Relaxed structures from a DFT study of antisite disorder in Ru2Al3 (I4/mmm); long-range order parameter 0.00, where 1 is ordered and 0 random

They can include metastable forms, forms that only their symmetry keeps from distorting, and reference structures, such as a clean host or a free molecule. Many lattices were held, and may come from another functional. Learned potentials proposed many of the starting structures, and made any amorphous part.

A periodic cell (120 Al and 80 Ru atoms), relaxed in PBEsol with the lattice free:
200
Lattice="12.6308 -6.0101 0.0251 -6.7888 -12.9632 0.0265 -0.0099 0.0362 -13.711" pbc="T T T"
Al -0.255 -15.589 -13.665
Al -3.154 -6.032 -13.657
Ru 6.051 -15.522 -13.581
Al 6.384 -9.141 -13.635
Ru 3.382 -6.088 -13.612
Al 3.049 -12.224 -13.542
Ru 8.937 -9.474 -13.472
Al -0.326 -6.663 -13.479
Al 1.878 -1.162 -12.608
Al -1.63 -10.937 -12.454
Al 4.828 -4.237 -12.483
Al 4.539 -17.302 -12.382
Ru -2.334 -14.627 -12.425
Al 7.649 -13.823 -12.371
Al 4.21 -8.18 -12.356
Al 10.687 -7.691 -12.378
Al 4.284 -14.269 -12.251
Ru -5.38 -11.592 -12.349
Al 7.264 -11.204 -12.25
Al 8.09 -7.341 -12.325
Al -1.461 -4.589 -12.282
Ru 0.807 -11.481 -12.226
Ru 4.78 -10.7 -12.208
Al -2.208 -8.162 -12.176
Ru 1.21 -4.897 -12.221
Al 1.509 -14.011 -12.123
Ru 1.645 -7.76 -12.114
Al 7.723 -4.834 -12.078
Al 2.626 -9.935 -11.197
Ru 5.61 -6.243 -11.195
Al 2.83 -3.18 -11.227
Ru -0.161 -15.77 -11.127
Al -3.316 -12.69 -11.082
Ru 6.639 -9.038 -11.11
Al 12.5 -6.167 -11.061
Ru 9.194 -12.179 -10.968
Al 3.13 -6.043 -11.016
Al 6.284 -15.664 -10.933
Al -0.69 -13.257 -10.914
Al -3.691 -10.103 -10.92
Al 9.05 -9.587 -10.886
Al -0.112 -9.341 -10.94
Ru -0.616 -6.595 -10.885
Al 0.191 -2.937 -10.932
Ru 5.885 -12.892 -10.818
Ru 3.156 -12.425 -10.833
Ru 9.909 -5.842 -10.788
Al 2.299 -16.154 -10.518
Al 4.695 -8.265 -9.664
Al 7.891 -7.335 -9.733
Al 5.002 -4.308 -9.686
Ru -1.796 -11.246 -9.601
Ru -2.172 -8.414 -9.595
Al 1.442 -7.788 -9.558
Al 1.063 -5.075 -9.626
Al 1.811 -1.317 -9.604
Al 4.651 -17.138 -9.489
Ru -2.419 -14.728 -9.507
Al 7.832 -13.843 -9.542
Ru -5.335 -11.784 -9.521
Al 0.992 -11.432 -9.533
Al 7.186 -11.059 -9.526
Ru 4.662 -10.757 -9.479
Al 10.74 -7.905 -9.501
Al -1.524 -4.657 -9.488
Al 4.102 -14.267 -9.395
Ru 1.362 -13.934 -9.435
Ru 7.515 -4.901 -9.426
Al -0.081 -15.685 -8.452
Ru 6.148 -15.415 -8.364
Al -3.702 -9.967 -8.253
Al -2.987 -6.378 -8.261
Al 2.825 -3.355 -8.25
Ru 0.237 -2.936 -8.314
Al -0.675 -13.066 -8.178
Al -3.363 -12.687 -8.177
Ru -0.096 -9.407 -8.201
Ru -0.458 -6.775 -8.176
Al 6.014 -6.449 -8.22
Al 3.195 -6.112 -8.223
Al 9.65 -5.744 -8.242
Ru 3.197 -12.341 -8.061
Ru 6.639 -8.962 -8.055
Al -0.175 -0.328 -8.139
Ru 2.696 -16.127 -7.966
Ru 5.897 -12.718 -7.999
Al 2.633 -9.809 -8.022
Al 9.121 -9.447 -8.044
Ru 1.027 -11.489 -6.858
Al -5.372 -11.434 -6.886
Ru 10.703 -7.8 -6.894
Ru 1.67 -7.689 -6.894
Al 7.578 -4.677 -6.927
Ru -1.557 -4.545 -6.93
Al 4.685 -16.985 -6.775
Al -2.224 -14.723 -6.825
Al 4.229 -14.387 -6.751
Al 1.397 -14.058 -6.823
Al 7.788 -14.012 -6.812
Al 7.333 -11.099 -6.802
Al -1.626 -10.989 -6.78
Ru -2.173 -8.367 -6.807
Al 4.321 -8.1 -6.766
Al 1.061 -4.938 -6.761
Al 4.78 -4.511 -6.782
Ru 4.77 -10.638 -6.694
Al 1.669 -1.462 -6.736
Al 8.178 -7.429 -6.625
Ru -0.757 -13.105 -5.55
Ru 6.048 -6.392 -5.631
Ru 12.49 -6.024 -5.608
Ru 6.248 -15.477 -5.489
Ru -3.616 -12.848 -5.453
Ru -3.675 -10.043 -5.534
Ru -0.047 -9.332 -5.503
Al -0.427 -6.761 -5.519
Al -3.027 -6.179 -5.531
Ru 3.114 -6.027 -5.549
Ru 2.975 -3.223 -5.469
Ru 0.059 -2.974 -5.502
Al 2.367 -15.981 -5.369
Al 5.711 -12.778 -5.361
Ru 2.591 -9.705 -5.42
Ru 8.933 -9.693 -5.44
Al 6.437 -8.945 -5.401
Ru 6.413 -3.039 -5.439
Al 3.131 -12.285 -5.317
Al 9.951 -5.881 -5.341
Al 0.91 -11.392 -4.281
Ru 1.365 -13.928 -4.166
Ru -1.679 -10.98 -4.157
Al 1.524 -1.328 -4.163
Al -2.284 -14.683 -4.134
Ru 4.111 -14.386 -4.073
Al 7.777 -13.98 -4.071
Al -5.419 -11.53 -4.081
Al 10.781 -8.101 -4.11
Al 4.271 -7.82 -4.123
Ru 1.199 -4.964 -4.131
Al 7.533 -4.97 -4.084
Al 4.823 -4.716 -4.147
Ru -1.435 -4.646 -4.144
Al 4.654 -16.937 -4.045
Al 7.397 -11.054 -4.02
Ru 4.837 -10.419 -4.027
Ru -2.269 -8.095 -3.988
Ru 1.545 -7.664 -4.036
Ru 8.291 -7.384 -4.041
Al 2.656 -9.72 -2.867
Al -0.203 -9.217 -2.859
Al -0.147 -15.575 -2.846
Al -0.583 -12.971 -2.763
Ru 5.908 -12.642 -2.849
Al -3.686 -9.964 -2.817
Al 6.484 -8.945 -2.764
Al -0.392 -6.53 -2.807
Ru 12.182 -6.161 -2.826
Al 2.802 -3.371 -2.828
Al 2.478 -15.74 -2.7
Ru 6.327 -15.539 -2.701
Al -3.259 -12.619 -2.725
Al -3.006 -6.123 -2.656
Ru 3.182 -6.01 -2.683
Ru 0.258 -2.926 -2.68
Ru 2.935 -12.193 -2.642
Ru 9.091 -9.672 -2.627
Al 9.776 -5.796 -2.641
Ru 6.036 -6.467 -2.534
Ru -2.165 -14.708 -1.549
Al 4.368 -14.215 -1.491
Ru -1.702 -10.95 -1.456
Al 1.836 -1.241 -1.471
Ru -5.328 -11.653 -1.397
Al 7.432 -11.158 -1.354
Al 4.74 -10.807 -1.374
Al 4.289 -8.015 -1.387
Al 8.184 -7.502 -1.4
Al 7.6 -4.82 -1.371
Al 4.811 -4.391 -1.439
Al 4.788 -17.244 -1.261
Al 7.534 -13.881 -1.32
Al -2.166 -8.34 -1.308
Al 10.798 -8.118 -1.349
Al 1.674 -7.75 -1.271
Al 1.289 -5.019 -1.327
Al 0.92 -11.29 -1.179
Ru -1.317 -4.767 -1.165
Ru 1.374 -14.034 -1.124
Ru 2.68 -9.779 -0.232
Ru 2.775 -3.319 -0.19
Ru 9.547 -5.674 -0.064
Ru -0.209 -0.519 -0.099
Al 2.558 -16.041 0.025
Al -0.72 -13.067 -0.001
Ru 5.752 -12.704 0.027
Ru -3.2 -12.53 -0.038
Al -3.945 -10.042 -0.015
Ru -0.161 -9.19 -0.029
Al 5.887 -6.433 0.01
Al 0.257 -3.009 -0.023

A periodic cell (120 Al and 80 Ru atoms), relaxed in PBEsol with the lattice free:
200
Lattice="-12.8287 0.205 -0.0318 0.0383 -0.0392 14.0395 -0.258 15.7607 -0.0419" pbc="T T T"
Al -3.431 3.537 0.039
Ru -9.55 6.173 0.032
Al -0.563 6.509 0.008
Ru -10.144 9.413 0.016
Al -12.761 9.534 -0.045
Al -10.253 15.628 0.038
Ru -6.892 13.144 0.064
Ru -9.911 3.54 0.163
Al -13.05 15.878 0.171
Al -6.315 3.01 0.261
Al -3.149 15.273 0.252
Al -11.229 11.583 0.818
Ru -4.782 7.858 0.941
Al -8.273 11.198 1.044
Al -5.21 11.8 1.018
Ru -1.239 4.418 1.166
Al -8.355 8.047 1.196
Al -8.199 14.864 1.17
Ru -7.886 4.535 1.419
Ru -5.213 5.082 1.41
Al -11.156 7.684 1.391
Al -1.693 11.115 1.372
Al -4.441 1.438 1.54
Ru -11.146 1.614 1.474
Al -11.549 5.139 1.469
Al -2.265 8.316 1.48
Ru -11.67 14.146 1.461
Ru -8.379 1.712 1.592
Al -1.586 1.937 1.61
Ru -1.596 13.858 1.693
Ru -4.937 14.584 1.846
Al -6.333 9.527 2.238
Ru -3.803 10.213 2.299
Al -3.031 6.002 2.591
Ru -6.729 6.836 2.605
Ru -0.414 6.81 2.567
Al -9.905 9.8 2.591
Ru -3.412 3.417 2.677
Al -9.831 12.817 2.661
Al -6.872 13.122 2.654
Al -6.512 0.472 2.826
Al -12.953 9.58 2.787
Al -3.481 12.716 2.753
Al -10.216 15.758 2.791
Ru -6.132 3.057 2.919
Ru -9.904 3.68 2.852
Al -9.343 6.137 2.862
Al -12.722 12.467 2.947
Al -12.356 3.12 3.013
Al -2.927 15.54 3.008
Ru -0.227 0.348 3.081
Al -4.64 7.954 3.465
Ru -8.012 11.129 3.701
Al -1.34 4.57 3.92
Ru -5.026 5.015 4.045
Al -7.913 8.523 4.041
Ru -4.504 1.211 4.076
Ru -2.296 8.307 4.105
Al -5.238 11.013 4.107
Al -8.275 2.241 4.217
Ru -7.705 4.813 4.23
Al -11.264 7.954 4.164
Al -2.25 10.772 4.215
Ru -11.282 10.936 4.19
Al -1.105 14.02 4.232
Al -8.418 14.504 4.333
Ru -10.792 1.658 4.394
Al -1.973 1.902 4.421
Ru -11.196 14.089 4.406
Al -4.931 14.475 4.37
Ru -11.695 5.369 4.45
Al -6.344 6.752 5.19
Al -0.667 6.731 5.275
Al -9.609 12.359 5.347
Ru -3.206 3.773 5.519
Al -3.291 6.375 5.516
Al -0.34 9.355 5.512
Al -6.291 0.428 5.637
Al -12.715 0.584 5.61
Al -9.558 6.475 5.629
Ru -9.589 9.322 5.59
Ru -0.55 11.993 5.562
Al -6.866 12.524 5.565
Al -3.14 12.923 5.57
Ru -2.676 15.457 5.563
Ru -6.301 2.932 5.744
Al -12.438 3.304 5.728
Ru -9.836 3.799 5.745
Al -3.933 9.106 5.865
Ru -6.526 9.804 5.854
Al -10.123 15.718 5.95
Al -4.097 1.645 6.598
Al -7.825 4.712 6.783
Al -5.058 4.888 6.801
Ru -11.734 7.83 6.848
Al -11.324 11.033 6.8
Ru -5.102 14.027 6.813
Al -4.861 11.411 6.927
Ru -1.183 4.792 7.035
Al -7.832 7.965 6.974
Al -11.389 13.703 6.964
Ru -1.559 2.053 7.069
Al -2.006 10.71 7.078
Al -8.44 10.801 7.131
Al -1.229 13.91 7.085
Al -7.753 14.49 7.11
Ru -10.985 1.787 7.189
Al -11.451 5.361 7.158
Ru -1.927 7.919 7.153
Ru -5.149 7.467 7.272
Al -8.325 1.756 7.381
Al -10.007 9.038 8.126
Ru -6.81 12.347 8.114
Al -3.323 15.495 8.051
Ru -6.069 0.578 8.188
Al -12.795 0.498 8.341
Al -3.229 6.073 8.309
Al -6.131 3.028 8.358
Ru -3.39 3.567 8.356
Ru -9.311 6.302 8.356
Al -12.911 9.524 8.382
Ru -3.805 9.72 8.389
Ru -12.989 12.187 8.401
Al -12.564 3.178 8.523
Al -9.862 3.724 8.5
Al -6.395 9.734 8.521
Al -9.289 12.833 8.549
Al -3.34 12.834 8.54
Ru -9.756 15.309 8.475
Al -6.753 6.272 8.631
Al -0.482 6.519 8.673
Ru -1.578 14.304 9.525
Ru -1.787 1.457 9.641
Ru -8.713 10.623 9.631
Ru -5.269 14.032 9.576
Al -11.673 14.176 9.64
Al -10.71 1.556 9.684
Al -4.298 1.62 9.671
Al -7.687 14.853 9.728
Al -4.963 7.816 9.819
Al -2.22 8.145 9.812
Al -2.044 10.874 9.789
Al -1.446 4.292 9.882
Ru -11.596 5.067 9.911
Al -11.176 7.499 9.872
Al -8.315 8.16 9.915
Al -11.198 11.41 9.896
Ru -5 11.396 9.867
Ru -8.106 1.927 10.032
Al -7.798 4.363 10.044
Al -4.935 4.71 10.063
Al -7.111 12.385 10.667
Al -3.444 15.319 10.822
Ru -12.637 0.38 10.951
Ru -6.929 6.437 11.125
Al -12.761 9.354 11.102
Ru -6.47 9.43 11.147
Al -0.513 12.674 11.075
Ru -9.56 13.081 11.139
Al -9.912 15.595 11.136
Ru -5.84 0.304 11.174
Ru -12.738 2.897 11.194
Ru -3.255 12.614 11.239
Al -3.064 5.902 11.293
Ru -0.61 6.657 11.312
Ru -3.674 9.657 11.293
Al -9.511 5.926 11.355
Ru -3.13 3.12 11.454
Al -10.086 3.424 11.493
Al -6.143 2.777 11.557
Al -9.981 9.916 11.605
Al -1.615 1.317 12.44
Al -5.041 7.607 12.443
Ru -11.687 14.285 12.432
Al -7.828 14.581 12.425
Al -1.714 10.871 12.513
Ru -11.878 11.356 12.455
Ru -5.346 11.493 12.452
Ru -1.719 14.522 12.47
Ru -10.964 1.38 12.602
Al -1.295 4.348 12.602
Ru -5.122 4.906 12.561
Al -11.188 7.535 12.612
Al -8.296 8.055 12.603
Al -2.146 8.147 12.586
Ru -8.011 11.219 12.607
Al -5.049 14.07 12.609
Ru -7.875 4.344 12.66
Al -4.268 1.321 12.761
Ru -11.727 5.066 12.763
Al -8.311 1.704 12.961
Al -6.404 9.495 13.687
Al -3.811 9.896 13.798
Al -0.405 12.814 13.827
Ru -9.589 13.113 13.792
Al -12.437 2.971 13.914
Ru -3.079 12.438 13.934
Ru -6.149 0.37 13.985
Al -3.322 6.061 13.993
Ru -6.831 6.366 13.951

A periodic cell (120 Al and 80 Ru atoms), relaxed in PBEsol with the lattice free:
200
Lattice="12.9717 -6.5194 0.0211 -6.1745 -12.4163 0.0536 0.0678 -3.075 -14.0377" pbc="T T T"
Ru 3.485 -9.546 -13.972
Al 6.498 -19.058 -13.931
Al 0.239 -15.731 -13.873
Al 3.496 -15.639 -13.857
Ru 6.997 -15.585 -13.888
Al 3.303 -12.658 -13.934
Ru 6.921 -12.627 -13.844
Ru 0.224 -12.27 -13.847
Ru 2.006 -17.511 -12.875
Al 1.854 -4.984 -12.877
Al -4.327 -13.671 -12.787
Al 5.118 -11.126 -12.794
Al 8.181 -7.783 -12.756
Ru 5.123 -17.33 -12.704
Ru -1.654 -14.3 -12.681
Al 8.55 -14.242 -12.668
Al -1.175 -10.608 -12.745
Al 8.137 -17.441 -12.571
Al 8.257 -11.036 -12.575
Al 1.94 -7.887 -12.64
Ru -1.862 -7.766 -12.553
Ru 4.987 -20.544 -12.526
Ru -1.151 -17.372 -12.523
Ru 1.863 -14.28 -12.484
Al 11.666 -11.36 -12.456
Al 1.727 -10.65 -12.52
Al 4.616 -7.724 -12.457
Ru 4.858 -14.031 -12.382
Al 0.075 -12.848 -11.403
Al 3.565 -15.956 -11.265
Al 6.55 -15.718 -11.264
Al 6.884 -12.846 -11.265
Al 6.51 -9.26 -11.283
Ru 0.351 -6.303 -11.333
Ru 7.09 -19.295 -11.151
Al 3.691 -18.626 -11.161
Al 0.105 -15.672 -11.197
Al 3.318 -12.42 -11.174
Al -2.982 -12.297 -11.211
Al -0.071 -2.865 -11.16
Al -2.793 -9.454 -11.056
Ru 3.131 -6.079 -11.113
Al -2.681 -15.904 -11.049
Al 9.758 -12.594 -11.014
Al 10.075 -9.755 -11.037
Ru 3.906 -9.708 -11.028
Ru -0.013 -9.247 -11.024
Al 6.842 -6.152 -11.044
Ru 8.343 -17.125 -9.855
Ru 8.021 -10.834 -9.896
Al 1.846 -7.81 -9.891
Al -1.327 -7.423 -9.886
Al 2.002 -14.297 -9.84
Al 1.726 -10.552 -9.805
Al 8.458 -8.146 -9.796
Ru 11.049 -7.831 -9.753
Al -4.29 -14.194 -9.715
Al 4.977 -13.999 -9.717
Ru 11.546 -11.326 -9.654
Al 5.453 -11.16 -9.744
Al -1.182 -11.116 -9.689
Al 4.781 -7.495 -9.668
Ru 5.187 -4.924 -9.701
Ru 1.381 -4.413 -9.746
Al 5.807 -17.701 -9.552
Ru 1.926 -16.757 -9.597
Al 8.424 -14.604 -9.612
Ru -1.555 -13.731 -9.572
Al 3.439 -18.65 -8.366
Al -2.642 -15.934 -8.353
Ru 6.473 -15.492 -8.358
Al 0.477 -12.671 -8.356
Al 3.221 -12.345 -8.415
Al 3.79 -9.64 -8.352
Ru 6.98 -6.708 -8.419
Ru 3.114 -6.095 -8.403
Al -0.21 -2.815 -8.441
Al 0.009 -15.466 -8.326
Al 9.558 -12.413 -8.34
Al -3.364 -12.199 -8.253
Al -0.023 -9.192 -8.335
Ru 7.106 -19.319 -8.2
Al 6.914 -12.921 -8.168
Al 10.018 -9.814 -8.197
Al -2.998 -9.624 -8.183
Al 6.637 -9.217 -8.246
Ru 0.291 -6.594 -8.167
Al 3.96 -15.989 -8.15
Ru 1.665 -10.7 -7.23
Ru -1.261 -11.175 -7.099
Ru 4.854 -7.681 -7.112
Al 1.569 -4.575 -7.089
Al 1.56 -17.071 -7.002
Al 2.197 -14.361 -6.994
Ru 8.685 -14.367 -6.954
Al -1.627 -13.803 -6.952
Ru 4.711 -13.709 -6.968
Al 2.137 -8.093 -7.033
Ru 5.124 -5.142 -6.963
Al -1.172 -4.902 -7.024
Ru 5.416 -17.596 -6.916
Ru 7.935 -17.135 -6.868
Al 5.392 -11.153 -6.9
Ru 7.94 -10.915 -6.867
Ru 11.068 -7.846 -6.942
Al -1.681 -7.668 -6.9
Al -4.343 -14.196 -6.732
Al 8.56 -8.265 -6.725
Al 3.261 -12.028 -5.782
Ru 3.52 -3.363 -5.753
Ru 6.467 -15.414 -5.723
Ru 0.232 -15.206 -5.649
Al 0.361 -12.548 -5.65
Ru 3.804 -9.541 -5.604
Al 0.471 -6.647 -5.585
Ru 6.813 -6.591 -5.601
Ru 3.101 -6.154 -5.641
Al 9.506 -6.088 -5.615
Al -0.245 -2.81 -5.606
Ru 7.001 -19.154 -5.453
Ru 3.449 -15.951 -5.455
Al 6.899 -12.884 -5.498
Al 9.597 -12.52 -5.517
Ru -3.333 -12.276 -5.518
Al -2.919 -9.739 -5.458
Al 0.102 -9.661 -5.524
Al 6.45 -9.095 -5.462
Ru 10.285 -10.12 -5.401
Al 4.807 -13.945 -4.392
Al 5.491 -17.374 -4.311
Al -1.7 -13.808 -4.269
Al 11.087 -7.768 -4.334
Ru 5.149 -4.933 -4.319
Al 1.574 -4.536 -4.258
Al 1.53 -17.031 -4.153
Ru 8.07 -17.033 -4.157
Al 2.037 -14.041 -4.216
Al 8.036 -10.758 -4.17
Al 4.761 -7.563 -4.199
Ru 8.39 -14.436 -4.149
Ru -1.2 -11.264 -4.116
Ru 1.717 -11.187 -4.109
Al 2.091 -8.224 -4.137
Ru 8.602 -8.086 -4.146
Al -1.495 -7.838 -4.142
Al -1.229 -4.993 -4.071
Al 5.085 -10.876 -4.008
Ru 1.939 -1.889 -4.034
Ru -0.354 -2.807 -3.083
Ru 0.38 -6.475 -3.012
Al 3.75 -15.901 -2.854
Al -0.005 -15.409 -2.908
Ru 6.313 -15.379 -2.939
Ru 6.532 -12.579 -2.938
Al 10.096 -9.785 -2.863
Ru 0.151 -9.341 -2.875
Al 3.481 -3.583 -2.912
Al -5.826 -12.491 -2.846
Ru -2.895 -9.394 -2.766
Ru 6.778 -6.665 -2.833
Ru 3.096 -6.24 -2.811
Al 9.579 -12.778 -2.747
Al 0.213 -12.636 -2.665
Ru -3.208 -12.141 -2.737
Ru 6.549 -9.335 -2.7
Al 9.335 -6.206 -2.704
Al 3.404 -12.286 -2.581
Ru 3.424 -9.643 -2.542
Ru 1.358 -4.437 -1.667
Ru 5.206 -17.615 -1.553
Al 5.046 -5.2 -1.572
Ru 8.347 -11 -1.522
Al 4.833 -7.888 -1.482
Al 11.363 -7.85 -1.51
Ru -1.506 -5.024 -1.545
Ru 8.067 -14.312 -1.387
Al 1.993 -14.226 -1.402
Al -1.892 -13.926 -1.403
Ru -4.864 -10.421 -1.436
Ru 8.565 -8.256 -1.401
Al -1.214 -7.704 -1.439
Ru 7.924 -4.302 -1.393
Al 1.472 -10.758 -1.3
Al 1.768 -7.871 -1.346
Ru 1.503 -1.792 -1.329
Al 5.295 -13.875 -1.228
Al -1.384 -10.726 -1.247
Al 5.32 -10.944 -1.146
Al 6.944 -6.588 -0.325
Ru 3.476 -3.564 -0.345
Al -3.359 -12.222 -0.246
Al 10.074 -9.74 -0.167
Al 3.786 -15.889 -0.072
Al 9.797 -12.844 -0.109
Al 9.74 -6.387 -0.084
Ru 0.375 -6.16 -0.05
Al 6.111 -3.19 -0.132
Al 6.821 -18.788 0.011
Ru -2.893 -8.966 0.022
Al -0.145 -3.45 0.002
